Relaxed structures from a DFT study of perovskite SrTiO3 with 1 Sc for Ti and 1 Ta for Ti in 4 formula units; lowest arrangement found, stress-free

They can include metastable forms, forms that only their symmetry keeps from distorting, and reference structures, such as a clean host or a free molecule. Many lattices were held, and may come from another functional. Learned potentials proposed many of the starting structures, and made any amorphous part.

A crystal, started in the perovskite structure (12 O, 1 Sc, 4 Sr, 1 Ta and 2 Ti atoms), relaxed in PBEsol with the lattice free:
20
Lattice="3.9445 3.949 0.0087 3.9455 -3.9501 0.0006 -0.0094 -0.0082 -7.9394" pbc="T T T"
O 2.122 -2.016 -7.854
O 5.783 -1.913 -7.917
Sr 3.908 -0.038 -7.845
Sr 7.851 0.006 -7.838
O 3.939 1.897 -6.071
O 1.888 0.041 -6.011
Ti 5.849 -2.031 -5.939
O 6.008 -0.001 -5.888
Ti 5.841 1.903 -5.944
O 3.98 -1.881 -5.831
O 1.869 -1.87 -4.053
Sr 3.887 -0.041 -4.032
O 2.11 1.931 -3.981
Sr 3.916 3.896 -4.041
O 3.994 -2.39 -2.107
Ta 5.907 -1.976 -1.973
O 5.485 -0.05 -2.042
Sc 5.902 1.972 -1.972
O 2.385 0.06 -1.918
O 3.883 2.403 -1.864

A crystal, started in the perovskite structure (12 O, 1 Sc, 4 Sr, 1 Ta and 2 Ti atoms), relaxed in r2SCAN+rVV10 with the lattice free:
20
Lattice="3.9484 3.9488 0.0046 3.947 -3.9474 0.001 -0.0055 -0.0036 -7.9666" pbc="T T T"
O 2.039 -1.994 -7.879
O 5.864 -1.924 -7.946
Sr 3.92 -0.022 -7.877
Sr 7.867 -0.002 -7.874
Ti 5.864 -2.016 -5.967
O 1.885 0.043 -6.011
O 3.94 1.894 -6.019
Ti 5.861 1.918 -5.967
O 3.98 -1.87 -5.922
O 6.017 0.002 -5.929
O 1.938 -1.901 -4.066
Sr 3.906 -0.024 -4.058
Sr 3.926 3.921 -4.058
O 2.031 1.947 -3.994
O 3.998 -2.392 -2.037
Ta 5.911 -1.973 -1.984
O 5.49 -0.052 -2.028
Sc 5.91 1.975 -1.984
O 2.386 0.062 -1.947
O 3.884 2.4 -1.939

A crystal, started in the perovskite structure (12 O, 1 Sc, 4 Sr, 1 Ta and 2 Ti atoms), relaxed in LDA with the lattice free:
20
Lattice="3.8976 3.9039 0.0097 3.8986 -3.9049 -0.0035 -0.0061 -0.0133 -7.888" pbc="T T T"
O 5.706 -1.953 -7.866
Sr 3.872 -3.892 -7.796
O 2.09 -1.971 -7.807
Sr 3.871 -0.026 -7.796
O 3.879 1.856 -6.034
Ti 5.808 -1.982 -5.908
O 1.851 0.018 -5.926
O 5.939 -0.019 -5.896
Ti 5.805 1.916 -5.907
O 3.916 -1.862 -5.791
Sr 3.872 -0.018 -4.018
O 2.079 1.945 -3.956
O 5.717 1.981 -4.014
Sr 3.883 3.86 -4.025
O 3.941 -2.399 -2.097
Ta 5.837 -1.955 -1.967
O 5.387 -0.051 -1.983
Sc 5.835 1.949 -1.961
O 2.388 0.05 -1.949
O 3.839 2.399 -1.843
